Relaxed structures from a DFT study of the C vacancy at the C core of the basal 90° Shockley partial in SiC (P63mc)

They can include metastable forms and reference structures, such as a clean host or a free molecule. Learned potentials proposed many of the starting structures, and made any amorphous part.

The defect in the dipole's cell (C447Si448, charge +2), relaxed in r2SCAN:
895
Lattice="19.5527 -20.1928 -1.5565 17.7566 20.1928 1.5522 0 0 12.3107" pbc="T T T"
Si 8.981 -2.372 -0.167
C 17.574 -17.965 -0.024
Si 19.372 -17.338 -0.025
C 19.452 -15.448 -0.023
Si 15.941 -14.791 -0.018
Si 21.244 -14.821 -0.026
C 15.969 -12.904 -0.015
C 21.283 -12.92 -0.022
Si 14.207 -12.271 -0.012
Si 19.513 -12.286 -0.018
Si 24.853 -12.315 -0.026
C 14.205 -10.401 -0.008
C 19.521 -10.395 -0.012
C 24.866 -10.402 -0.018
Si 12.431 -9.787 -0.007
Si 17.744 -9.764 -0.009
Si 23.085 -9.759 -0.015
Si 28.433 -9.771 -0.018
C 12.414 -7.916 -0.006
C 17.722 -7.872 -0.003
C 23.077 -7.846 -0.009
C 28.443 -7.838 -0.011
Si 8.882 -7.329 -0.016
Si 14.173 -7.281 0
Si 19.491 -7.242 -0.004
Si 24.859 -7.207 -0.009
Si 30.236 -7.217 -0.019
C 8.887 -5.47 -0.03
C 14.131 -5.405 0.008
C 19.438 -5.35 0
C 24.831 -5.289 -0.003
C 30.262 -5.293 -0.024
Si 10.649 -4.882 -0.001
Si 5.425 -4.785 -0.018
Si 15.873 -4.747 0.007
Si 21.201 -4.71 -0.003
Si 32.084 -4.699 -0.016
Si 26.62 -4.633 0.026
C 10.652 -3.055 0.013
C 5.515 -2.9 -0.018
C 15.766 -2.855 0.018
C 21.088 -2.811 -0.004
C 32.162 -2.787 -0.023
Si 13.973 -2.253 0.029
Si 3.798 -2.227 -0.01
Si 19.263 -2.199 0.006
Si 24.653 -2.131 0.014
Si 30.377 -2.124 -0.032
C 4.001 -0.333 0.004
C 19.055 -0.312 0.01
C 36 -0.304 -0.016
Si 17.231 0.312 0.029
C 26.569 -2.689 0.081
C 13.727 -0.369 0.064
Si 11.893 0.215 0.123
Si 27.193 0.551 0.338
Si 9.071 0.139 1.163
Si 25.057 0.541 1.434
C 8.9 2.044 1.437
C 20.229 -17.977 1.515
C 22.117 -15.464 1.513
C 16.803 -15.431 1.519
Si 23.919 -14.851 1.508
Si 18.585 -14.805 1.516
C 13.324 -12.882 1.528
C 18.622 -12.911 1.52
C 23.952 -12.94 1.514
Si 16.857 -12.279 1.524
Si 22.179 -12.296 1.518
C 11.549 -10.408 1.532
C 16.86 -10.398 1.528
C 22.191 -10.395 1.523
C 27.54 -10.415 1.52
Si 9.773 -9.798 1.53
Si 15.086 -9.774 1.532
Si 20.409 -9.762 1.527
Si 25.761 -9.762 1.522
C 9.766 -7.934 1.523
C 15.065 -7.893 1.536
C 20.393 -7.862 1.533
C 25.763 -7.836 1.528
Si 11.533 -7.322 1.539
Si 16.825 -7.256 1.537
Si 22.168 -7.229 1.531
Si 27.55 -7.2 1.532
C 11.511 -5.464 1.549
C 6.288 -5.415 1.518
C 16.774 -5.37 1.543
C 22.121 -5.331 1.535
C 27.558 -5.273 1.543
Si 8.062 -4.806 1.508
Si 13.241 -4.786 1.548
Si 18.526 -4.726 1.54
Si 23.892 -4.683 1.534
Si 29.384 -4.669 1.529
C 2.9 -2.859 1.525
C 8.15 -2.896 1.467
C 18.411 -2.832 1.545
C 23.781 -2.783 1.536
C 29.452 -2.763 1.529
Si 6.435 -2.249 1.492
Si 21.939 -2.18 1.538
Si 33.116 -2.182 1.521
C 6.782 -0.395 1.479
C 1.345 -0.313 1.532
C 21.701 -0.293 1.535
C 33.346 -0.284 1.502
Si 3.16 0.309 1.531
Si 19.889 0.332 1.549
Si 35.164 0.34 1.518
Si 29.932 0.407 1.509
C 3.348 2.2 1.525
C 19.725 2.222 1.55
Si 10.716 2.712 1.532
Si 5.175 2.805 1.513
Si 21.463 2.873 1.546
Si 31.862 2.902 1.536
C 10.667 4.629 1.536
C 5.244 4.702 1.52
C 16.063 4.709 1.548
C 21.395 4.753 1.548
C 31.919 4.781 1.538
Si 7.055 5.297 1.508
Si 12.454 5.296 1.544
Si 17.832 5.356 1.547
Si 28.426 5.466 1.546
C 7.077 7.221 1.525
C 12.437 7.213 1.543
C 17.797 7.251 1.546
C 23.119 7.288 1.549
C 28.425 7.325 1.544
Si 10.651 7.843 1.538
Si 16.009 7.867 1.545
Si 21.341 7.896 1.547
C 10.657 9.765 1.54
C 16.008 9.763 1.544
C 21.332 9.773 1.545
C 26.644 9.782 1.545
Si 14.23 10.397 1.543
Si 19.561 10.403 1.543
Si 24.869 10.396 1.544
C 14.254 12.307 1.544
C 19.579 12.294 1.542
C 24.87 12.264 1.54
Si 16.044 12.928 1.543
Si 21.356 12.912 1.54
C 16.099 14.825 1.543
C 21.403 14.795 1.539
Si 17.898 15.452 1.542
C 18.007 17.351 1.542
Si 16.258 17.992 1.542
C 13.155 -2.896 1.564
Si 11.372 -2.322 1.561
Si 16.603 -2.217 1.556
Si 27.656 -2.114 1.593
C 10.972 -0.454 1.634
C 16.377 -0.332 1.574
Si 14.54 0.28 1.604
C 14.374 2.172 1.563
C 30.083 2.29 1.551
C 24.917 2.382 1.554
Si 16.145 2.819 1.556
Si 26.663 3.004 1.595
C 26.665 4.849 1.571
Si 23.142 5.413 1.552
Si 26.65 7.925 1.55
C 28.153 -0.246 1.697
C 8.893 -5.468 3.048
C 5.539 -2.893 3.04
Si 24.682 -2.132 3.046
C 4.042 -0.336 3.047
C 30.783 -0.253 3.015
C 24.409 -0.243 3.008
Si 5.888 0.259 3.018
C 6.075 2.148 3.034
Si 7.931 2.699 2.982
C 7.955 4.626 3.031
C 17.57 -17.964 3.053
Si 19.368 -17.337 3.051
C 19.449 -15.446 3.054
Si 15.95 -14.778 3.06
Si 21.241 -14.82 3.051
C 15.975 -12.897 3.064
C 21.28 -12.919 3.055
Si 14.209 -12.273 3.068
Si 19.511 -12.286 3.06
Si 24.856 -12.317 3.051
C 14.207 -10.404 3.071
C 19.52 -10.395 3.066
C 24.868 -10.403 3.06
Si 12.434 -9.793 3.071
Si 17.743 -9.766 3.069
Si 23.085 -9.76 3.063
Si 28.434 -9.77 3.062
C 12.421 -7.927 3.071
C 17.721 -7.874 3.074
C 23.078 -7.847 3.068
C 28.443 -7.837 3.071
Si 8.888 -7.329 3.057
Si 14.175 -7.283 3.074
Si 19.49 -7.242 3.073
Si 24.859 -7.207 3.067
Si 30.236 -7.217 3.072
C 14.136 -5.407 3.08
C 19.437 -5.351 3.078
C 24.833 -5.292 3.07
C 30.263 -5.294 3.08
Si 5.433 -4.781 3.054
Si 10.636 -4.84 3.084
Si 15.874 -4.746 3.083
Si 21.2 -4.711 3.075
Si 32.089 -4.705 3.069
Si 26.622 -4.634 3.072
C 10.622 -2.962 3.12
C 15.767 -2.853 3.092
C 21.084 -2.815 3.077
C 32.177 -2.801 3.072
C 26.574 -2.692 3.071
Si 8.914 -2.262 3.078
Si 13.97 -2.252 3.106
Si 3.816 -2.228 3.053
Si 19.262 -2.201 3.083
Si 30.404 -2.131 3.066
C 19.05 -0.315 3.083
C 36 -0.302 3.063
Si 0.512 0.325 3.073
Si 17.237 0.311 3.098
Si 22.542 0.366 3.057
Si 32.56 0.372 3.051
C 11.649 2.096 3.095
C 17.068 2.203 3.092
C 22.355 2.25 3.085
C 32.704 2.257 3.071
C 27.525 2.374 3.141
Si 2.489 2.834 3.069
Si 13.44 2.768 3.099
Si 18.82 2.846 3.086
Si 24.066 2.939 3.104
Si 34.487 2.876 3.067
Si 29.279 3.004 3.085
C 13.368 4.669 3.086
C 18.739 4.731 3.085
C 24.03 4.804 3.1
C 29.298 4.849 3.08
Si 9.754 5.264 3.069
Si 15.149 5.329 3.087
Si 20.496 5.38 3.086
Si 31.07 5.441 3.078
Si 25.78 5.454 3.105
C 9.757 7.197 3.076
C 15.119 7.234 3.084
C 20.463 7.267 3.085
C 25.77 7.316 3.092
Si 7.978 7.853 3.068
Si 13.329 7.851 3.083
Si 18.681 7.882 3.084
Si 23.993 7.914 3.087
Si 29.31 7.926 3.084
C 13.332 9.761 3.082
C 18.675 9.77 3.082
C 23.986 9.779 3.083
Si 11.553 10.41 3.08
Si 16.9 10.4 3.082
Si 22.217 10.406 3.082
C 11.57 12.338 3.082
C 16.924 12.3 3.081
C 22.23 12.29 3.079
Si 13.369 12.945 3.081
Si 18.706 12.924 3.08
Si 24.006 12.898 3.076
C 13.413 14.85 3.081
C 18.762 14.814 3.079
Si 20.55 15.44 3.077
Si 15.226 15.464 3.081
C 15.327 17.367 3.08
Si 18.92 17.983 3.08
C 13.655 -0.375 3.153
Si 11.741 0.193 3.211
Si 27.852 0.573 3.414
Si 8.477 0.049 4.341
Si 29.992 0.543 4.497
C 8.822 2.006 4.48
C 20.228 -17.977 4.585
Si 22.039 -17.358 4.582
C 22.116 -15.464 4.585
C 16.802 -15.434 4.597
Si 23.919 -14.85 4.579
Si 18.584 -14.806 4.595
C 13.322 -12.888 4.606
C 18.621 -12.912 4.599
C 23.952 -12.94 4.587
Si 16.857 -12.278 4.603
Si 22.178 -12.295 4.594
C 11.551 -10.41 4.609
C 16.86 -10.397 4.608
C 22.191 -10.395 4.601
C 27.539 -10.416 4.596
Si 9.775 -9.803 4.605
Si 15.086 -9.773 4.61
Si 20.41 -9.761 4.605
Si 25.761 -9.761 4.599
C 9.77 -7.943 4.595
C 15.064 -7.891 4.614
C 20.394 -7.86 4.61
C 25.762 -7.834 4.606
Si 11.535 -7.328 4.606
Si 16.825 -7.256 4.614
Si 22.17 -7.227 4.608
Si 27.545 -7.191 4.61
C 11.521 -5.47 4.611
C 6.268 -5.444 4.594
C 16.774 -5.371 4.621
C 22.127 -5.325 4.612
C 27.535 -5.25 4.621
Si 8.039 -4.864 4.584
Si 13.259 -4.804 4.627
Si 18.526 -4.727 4.618
Si 23.904 -4.676 4.609
Si 29.34 -4.621 4.606
C 8.082 -3.007 4.567
C 2.909 -2.854 4.596
C 13.203 -2.925 4.648
C 18.412 -2.833 4.622
C 23.815 -2.767 4.603
C 29.336 -2.637 4.602
Si 6.399 -2.296 4.594
Si 16.608 -2.219 4.63
Si 21.951 -2.179 4.61
Si 33.128 -2.182 4.601
C 6.66 -0.41 4.593
C 1.381 -0.314 4.609
C 16.395 -0.333 4.634
C 21.706 -0.294 4.593
C 33.351 -0.285 4.597
Si 3.222 0.301 4.614
Si 19.887 0.332 4.615
Si 35.163 0.341 4.602
Si 25.112 0.399 4.593
C 3.372 2.191 4.605
C 14.391 2.174 4.633
C 19.721 2.221 4.625
C 24.958 2.288 4.631
C 30.132 2.384 4.618
Si 10.688 2.666 4.606
Si 5.207 2.779 4.597
Si 16.154 2.822 4.63
Si 21.458 2.872 4.622
Si 31.894 2.942 4.613
C 10.653 4.604 4.615
C 5.255 4.684 4.6
C 16.068 4.711 4.625
C 21.393 4.754 4.624
C 26.662 4.836 4.646
C 31.936 4.807 4.615
Si 7.064 5.284 4.584
Si 12.449 5.286 4.622
Si 17.835 5.358 4.624
Si 23.137 5.424 4.628
Si 28.425 5.455 4.629
C 7.08 7.214 4.602
C 12.434 7.208 4.621
C 17.799 7.252 4.622
C 23.116 7.295 4.626
C 28.425 7.318 4.624
Si 10.651 7.844 4.615
Si 16.011 7.869 4.621
Si 21.339 7.899 4.623
Si 26.651 7.923 4.628
C 10.658 9.766 4.617
C 16.008 9.765 4.62
C 21.332 9.776 4.619
C 26.644 9.78 4.621
Si 14.23 10.399 4.619
Si 19.561 10.404 4.62
Si 24.87 10.397 4.62
C 14.254 12.309 4.619
C 19.581 12.296 4.618
C 24.873 12.267 4.615
Si 16.045 12.929 4.619
Si 21.358 12.914 4.617
C 16.1 14.826 4.618
C 21.408 14.799 4.613
Si 17.899 15.453 4.617
C 18.008 17.353 4.618
Si 16.258 17.993 4.619
Si 11.443 -2.381 4.684
Si 27.39 -2.084 4.662
Si 14.573 0.282 4.652
Si 26.663 2.985 4.668
C 26.895 -0.237 4.765
C 11.029 -0.557 4.911
C 9.517 -0.583 5.67
C 17.573 -17.965 6.128
Si 19.37 -17.339 6.126
C 19.451 -15.448 6.131
Si 15.941 -14.791 6.137
Si 21.242 -14.821 6.126
C 15.97 -12.905 6.141
C 21.282 -12.92 6.132
Si 14.207 -12.272 6.144
Si 19.512 -12.286 6.137
Si 24.854 -12.314 6.126
C 14.206 -10.403 6.148
C 19.521 -10.395 6.143
C 24.866 -10.401 6.136
Si 12.432 -9.791 6.15
Si 17.743 -9.764 6.146
Si 23.085 -9.759 6.14
Si 28.434 -9.77 6.137
C 23.077 -7.846 6.146
C 28.443 -7.837 6.144
Si 8.888 -7.354 6.133
Si 24.858 -7.206 6.146
Si 30.236 -7.216 6.136
C 8.899 -5.509 6.117
C 30.262 -5.293 6.132
Si 5.418 -4.805 6.131
Si 32.084 -4.699 6.139
C 5.503 -2.919 6.123
C 32.162 -2.788 6.132
Si 8.993 -2.409 6.055
Si 3.803 -2.234 6.143
Si 30.377 -2.124 6.123
C 24.267 -0.26 6.111
C 36.007 -0.304 6.133
C 30.642 -0.226 6.079
Si 0.511 0.326 6.138
Si 22.492 0.362 6.141
Si 32.508 0.375 6.119
C 6.106 2.13 6.148
C 32.695 2.256 6.148
Si 7.965 2.682 6.078
Si 34.484 2.873 6.146
C 7.963 4.619 6.114
Si 9.759 5.27 6.145
Si 7.978 7.854 6.143
C 12.416 -7.921 6.152
C 17.722 -7.873 6.152
Si 14.175 -7.285 6.157
Si 19.49 -7.242 6.151
C 14.138 -5.41 6.167
C 19.438 -5.35 6.155
C 24.831 -5.289 6.152
Si 10.657 -4.901 6.165
Si 15.88 -4.75 6.164
Si 21.201 -4.71 6.151
Si 26.62 -4.633 6.182
C 10.672 -3.076 6.194
C 15.785 -2.859 6.176
C 21.088 -2.811 6.15
C 26.569 -2.689 6.237
Si 14.002 -2.257 6.188
Si 19.264 -2.2 6.159
Si 24.652 -2.131 6.169
C 13.793 -0.37 6.21
C 4.082 -0.344 6.178
C 19.054 -0.313 6.162
Si 5.97 0.237 6.207
Si 17.232 0.311 6.178
C 11.693 2.114 6.159
C 17.065 2.203 6.173
C 22.348 2.25 6.159
C 27.514 2.357 6.218
Si 13.464 2.791 6.167
Si 18.819 2.844 6.167
Si 24.063 2.942 6.153
Si 29.27 2.96 6.173
C 13.381 4.684 6.162
C 18.739 4.73 6.164
C 24.029 4.804 6.161
C 29.292 4.823 6.166
Si 15.157 5.336 6.162
Si 20.496 5.379 6.163
Si 31.065 5.432 6.157
Si 25.78 5.452 6.178
C 9.758 7.201 6.152
C 15.123 7.238 6.16
C 20.464 7.266 6.162
C 25.77 7.314 6.168
Si 13.333 7.854 6.157
Si 18.681 7.882 6.161
Si 23.993 7.912 6.164
Si 29.311 7.925 6.161
C 13.334 9.761 6.157
C 18.675 9.769 6.159
C 23.986 9.777 6.159
Si 11.556 10.406 6.157
Si 16.9 10.4 6.159
Si 22.213 10.4 6.159
C 11.576 12.328 6.16
C 16.923 12.3 6.158
C 22.223 12.28 6.156
Si 13.372 12.942 6.16
Si 18.706 12.923 6.157
Si 23.996 12.88 6.153
C 13.419 14.846 6.161
C 18.763 14.815 6.155
Si 20.553 15.44 6.152
Si 15.229 15.463 6.158
C 15.334 17.364 6.158
Si 18.928 17.983 6.154
Si 12.003 0.225 6.272
Si 27.192 0.55 6.494
Si 9.432 0.199 7.418
Si 8.034 -4.887 7.637
C 8.073 -3.045 7.564
Si 25.057 0.54 7.588
C 8.973 2.087 7.577
C 20.224 -17.979 7.665
Si 22.035 -17.357 7.66
C 22.116 -15.463 7.664
C 16.804 -15.432 7.674
Si 18.586 -14.806 7.671
Si 23.918 -14.847 7.655
C 13.325 -12.883 7.683
C 18.622 -12.912 7.675
C 23.952 -12.938 7.665
Si 16.858 -12.279 7.679
Si 22.178 -12.295 7.671
C 11.55 -10.411 7.689
C 16.861 -10.398 7.684
C 22.191 -10.394 7.678
C 27.539 -10.415 7.674
Si 9.774 -9.804 7.687
Si 15.086 -9.776 7.688
Si 20.409 -9.762 7.682
Si 25.761 -9.761 7.676
C 9.768 -7.943 7.681
C 15.066 -7.895 7.693
C 20.392 -7.861 7.688
C 25.763 -7.836 7.683
Si 11.535 -7.329 7.698
Si 16.826 -7.257 7.693
Si 22.168 -7.229 7.686
Si 27.55 -7.199 7.687
C 6.259 -5.455 7.673
C 11.518 -5.472 7.711
C 16.777 -5.372 7.701
C 22.121 -5.331 7.691
C 27.558 -5.273 7.698
Si 13.249 -4.79 7.706
Si 18.529 -4.727 7.697
Si 23.892 -4.683 7.69
Si 29.384 -4.669 7.684
C 2.893 -2.866 7.675
C 13.18 -2.901 7.725
C 18.418 -2.833 7.702
C 23.781 -2.783 7.691
C 29.452 -2.763 7.684
Si 6.379 -2.359 7.672
Si 11.411 -2.315 7.721
Si 16.614 -2.218 7.715
Si 21.938 -2.18 7.693
Si 33.117 -2.182 7.675
Si 27.656 -2.114 7.748
C 1.346 -0.315 7.675
C 16.396 -0.332 7.732
C 21.699 -0.293 7.691
C 33.346 -0.285 7.654
Si 3.161 0.305 7.676
Si 19.886 0.331 7.704
Si 35.164 0.34 7.667
Si 29.932 0.406 7.665
C 3.351 2.195 7.674
C 14.382 2.176 7.722
C 19.723 2.222 7.705
C 30.083 2.29 7.706
C 24.916 2.382 7.709
Si 5.184 2.794 7.664
Si 10.754 2.754 7.683
Si 16.15 2.822 7.713
Si 21.462 2.873 7.701
Si 31.861 2.902 7.692
C 5.247 4.694 7.669
C 10.688 4.655 7.691
C 16.067 4.712 7.704
C 21.395 4.753 7.703
C 26.664 4.849 7.726
C 31.92 4.781 7.694
Si 7.058 5.295 7.652
Si 12.468 5.312 7.7
Si 17.834 5.357 7.703
Si 23.142 5.412 7.707
Si 28.426 5.466 7.702
C 7.078 7.221 7.675
C 12.443 7.223 7.698
C 17.799 7.252 7.7
C 23.119 7.287 7.704
C 28.426 7.324 7.7
Si 10.654 7.846 7.693
Si 16.012 7.869 7.7
Si 21.34 7.894 7.701
Si 26.651 7.923 7.705
C 10.658 9.767 7.695
C 16.008 9.765 7.698
C 21.331 9.77 7.697
C 26.645 9.78 7.699
Si 14.23 10.398 7.698
Si 19.559 10.401 7.698
Si 24.868 10.39 7.698
C 14.254 12.308 7.699
C 19.576 12.291 7.696
C 24.868 12.257 7.692
Si 16.044 12.928 7.697
Si 21.352 12.906 7.694
C 16.1 14.825 7.697
C 21.397 14.788 7.691
Si 17.899 15.451 7.694
C 18.01 17.35 7.691
Si 16.26 17.992 7.693
C 11.181 -0.424 7.8
Si 14.573 0.284 7.764
Si 26.662 3.004 7.75
C 6.757 -0.524 7.863
C 28.154 -0.246 7.854
C 8.27 -0.535 8.631
Si 8.808 -2.36 9.095
Si 7.936 2.721 9.119
C 17.571 -17.965 9.209
Si 19.368 -17.339 9.206
C 19.45 -15.448 9.209
Si 15.951 -14.779 9.216
Si 21.241 -14.82 9.205
C 15.976 -12.898 9.219
C 21.281 -12.919 9.21
Si 14.21 -12.274 9.223
Si 19.512 -12.286 9.215
Si 24.854 -12.315 9.205
C 14.208 -10.405 9.227
C 19.521 -10.395 9.221
C 24.867 -10.402 9.214
Si 12.434 -9.794 9.228
Si 17.743 -9.766 9.225
Si 23.085 -9.759 9.218
Si 28.433 -9.77 9.217
C 12.421 -7.929 9.23
C 17.722 -7.874 9.231
C 23.077 -7.846 9.224
C 28.443 -7.837 9.226
Si 8.885 -7.338 9.215
Si 14.176 -7.284 9.232
Si 19.49 -7.242 9.229
Si 24.859 -7.207 9.223
Si 30.236 -7.217 9.228
C 8.882 -5.481 9.2
C 14.138 -5.408 9.239
C 19.438 -5.351 9.235
C 24.833 -5.292 9.225
C 30.263 -5.294 9.235
Si 5.412 -4.813 9.218
Si 10.622 -4.834 9.227
Si 15.877 -4.747 9.241
Si 21.2 -4.711 9.231
Si 32.089 -4.705 9.224
Si 26.622 -4.634 9.227
C 5.495 -2.936 9.215
C 10.575 -2.942 9.241
C 21.085 -2.815 9.234
C 32.178 -2.801 9.227
C 26.574 -2.692 9.226
Si 3.785 -2.243 9.214
Si 19.263 -2.201 9.242
Si 24.682 -2.132 9.201
Si 30.405 -2.13 9.222
C 3.96 -0.345 9.221
C 19.051 -0.315 9.243
C 30.784 -0.253 9.17
C 35.994 -0.303 9.212
C 24.409 -0.242 9.163
Si 5.755 0.245 9.238
Si 0.501 0.324 9.219
Si 22.541 0.366 9.212
Si 32.561 0.371 9.205
C 6.06 2.136 9.188
C 22.354 2.249 9.241
C 32.704 2.257 9.226
Si 18.82 2.846 9.244
Si 34.488 2.875 9.221
Si 29.279 3.004 9.24
C 7.951 4.64 9.176
C 13.375 4.679 9.243
C 18.739 4.731 9.242
C 29.298 4.849 9.236
Si 9.756 5.274 9.222
Si 15.154 5.334 9.244
Si 20.496 5.379 9.241
Si 31.071 5.44 9.233
C 9.757 7.203 9.23
C 15.122 7.237 9.24
C 20.464 7.266 9.24
C 25.77 7.315 9.248
Si 7.977 7.854 9.22
Si 13.332 7.855 9.239
Si 18.681 7.881 9.239
Si 23.993 7.912 9.243
Si 29.311 7.923 9.24
C 13.333 9.764 9.238
C 18.674 9.768 9.237
C 23.985 9.775 9.238
Si 11.554 10.411 9.235
Si 16.899 10.399 9.237
Si 22.211 10.396 9.237
C 11.57 12.338 9.238
C 16.921 12.298 9.236
C 22.219 12.274 9.234
Si 13.369 12.944 9.237
Si 18.703 12.92 9.235
Si 23.992 12.872 9.231
C 13.413 14.85 9.236
C 18.758 14.811 9.233
Si 20.545 15.432 9.23
Si 15.227 15.463 9.235
C 15.328 17.366 9.232
Si 18.916 17.981 9.23
C 15.775 -2.854 9.252
Si 13.984 -2.248 9.266
C 13.704 -0.367 9.324
Si 17.239 0.312 9.262
C 11.66 2.119 9.261
C 17.068 2.204 9.252
C 27.525 2.374 9.297
Si 13.449 2.781 9.261
Si 24.065 2.939 9.259
C 24.03 4.804 9.256
Si 25.78 5.454 9.261
Si 11.828 0.221 9.382
Si 27.853 0.572 9.57
Si 8.3 0.212 10.424
C 20.225 -17.977 10.744
Si 22.035 -17.355 10.74
C 22.116 -15.462 10.742
Si 23.917 -14.846 10.735
C 23.952 -12.937 10.744
Si 22.178 -12.295 10.749
Si 8.02 -4.86 10.731
C 8.049 -3.003 10.683
Si 6.369 -2.285 10.748
C 21.707 -0.293 10.75
Si 25.112 0.399 10.748
Si 29.993 0.543 10.651
C 8.776 2.077 10.656
Si 5.183 2.798 10.741
C 5.247 4.697 10.747
Si 7.059 5.29 10.735
C 16.803 -15.434 10.753
Si 18.585 -14.807 10.751
C 13.321 -12.888 10.762
C 18.622 -12.913 10.754
Si 16.858 -12.279 10.759
C 11.549 -10.407 10.766
C 16.86 -10.397 10.764
C 22.191 -10.394 10.756
C 27.539 -10.416 10.752
Si 9.773 -9.798 10.764
Si 15.086 -9.773 10.766
Si 20.41 -9.761 10.76
Si 25.761 -9.761 10.755
C 9.765 -7.934 10.758
C 15.065 -7.891 10.771
C 20.395 -7.86 10.766
C 25.762 -7.834 10.761
Si 11.531 -7.32 10.76
Si 16.825 -7.255 10.771
Si 22.171 -7.227 10.764
Si 27.545 -7.191 10.765
C 6.258 -5.453 10.755
C 11.511 -5.459 10.758
C 16.774 -5.37 10.778
C 22.128 -5.325 10.768
C 27.536 -5.25 10.777
Si 13.249 -4.797 10.777
Si 18.526 -4.727 10.775
Si 23.904 -4.677 10.764
Si 29.34 -4.621 10.761
C 2.896 -2.861 10.76
C 13.179 -2.916 10.79
C 18.412 -2.833 10.781
C 23.815 -2.767 10.759
C 29.336 -2.637 10.757
Si 11.411 -2.361 10.805
Si 16.607 -2.217 10.792
Si 21.951 -2.178 10.766
Si 33.128 -2.182 10.757
Si 27.39 -2.084 10.817
C 6.551 -0.391 10.775
C 1.338 -0.315 10.765
C 16.393 -0.331 10.804
C 33.351 -0.286 10.752
Si 3.152 0.305 10.771
Si 14.571 0.285 10.832
Si 19.889 0.332 10.773
Si 35.162 0.34 10.757
C 3.351 2.195 10.755
C 14.388 2.177 10.799
C 19.721 2.222 10.782
C 24.958 2.288 10.786
C 30.133 2.384 10.773
Si 10.668 2.677 10.765
Si 16.153 2.823 10.79
Si 21.458 2.873 10.778
Si 31.895 2.942 10.768
Si 26.663 2.984 10.823
C 10.648 4.612 10.77
C 16.068 4.712 10.782
C 21.393 4.754 10.78
C 26.662 4.836 10.801
C 31.937 4.807 10.77
Si 12.446 5.288 10.777
Si 17.835 5.358 10.781
Si 23.137 5.423 10.784
Si 28.425 5.455 10.785
C 7.079 7.217 10.756
C 12.433 7.21 10.775
C 17.799 7.252 10.779
C 23.116 7.294 10.782
C 28.425 7.317 10.78
Si 10.65 7.845 10.771
Si 16.011 7.869 10.778
Si 21.338 7.896 10.779
Si 26.651 7.923 10.785
C 10.657 9.766 10.773
C 16.008 9.764 10.777
C 21.329 9.771 10.777
C 26.645 9.779 10.779
Si 14.23 10.399 10.776
Si 19.558 10.4 10.776
Si 24.869 10.392 10.776
C 14.253 12.309 10.776
C 19.574 12.29 10.774
C 24.868 12.26 10.772
Si 16.044 12.928 10.775
Si 21.349 12.903 10.773
C 16.098 14.826 10.774
C 21.391 14.783 10.77
Si 17.897 15.451 10.773
C 18.006 17.351 10.771
Si 16.255 17.992 10.772
C 26.895 -0.237 10.92
C 10.99 -0.533 11.008
C 9.438 -0.562 11.633
C 30.643 -0.226 12.234
Si 7.911 2.711 12.234
C 24.269 -0.26 12.266
Si 0.499 0.326 12.303
Si 5.842 0.273 12.324
Si 22.494 0.362 12.297
Si 32.509 0.375 12.276
C 11.661 2.108 12.319
C 6.056 2.161 12.286
C 17.066 2.203 12.33
C 22.349 2.25 12.314
C 32.696 2.256 12.304
Si 13.445 2.782 12.325
Si 18.82 2.844 12.323
Si 24.063 2.942 12.309
Si 34.485 2.872 12.303
Si 29.271 2.96 12.328
C 7.95 4.633 12.279
C 13.372 4.677 12.318
C 18.739 4.73 12.32
C 24.029 4.804 12.317
C 29.292 4.823 12.321
Si 9.752 5.268 12.303
Si 15.151 5.333 12.318
Si 20.496 5.379 12.32
Si 31.064 5.432 12.312
Si 25.78 5.452 12.334
C 9.756 7.2 12.309
C 15.12 7.235 12.316
C 20.463 7.266 12.319
C 25.77 7.314 12.325
Si 7.977 7.854 12.3
Si 13.33 7.85 12.314
Si 18.681 7.881 12.318
Si 23.993 7.912 12.321
Si 29.31 7.926 12.317
C 13.333 9.759 12.314
C 18.674 9.768 12.316
C 23.985 9.777 12.317
Si 11.555 10.405 12.313
Si 16.899 10.399 12.316
Si 22.212 10.398 12.315
C 11.576 12.327 12.316
C 16.922 12.299 12.315
C 22.22 12.277 12.312
Si 13.371 12.942 12.316
Si 18.704 12.922 12.314
Si 23.993 12.876 12.311
C 13.419 14.846 12.317
C 18.758 14.813 12.313
Si 20.547 15.436 12.311
Si 15.229 15.463 12.314
C 15.334 17.365 12.314
Si 18.915 17.981 12.313
C 27.514 2.358 12.373
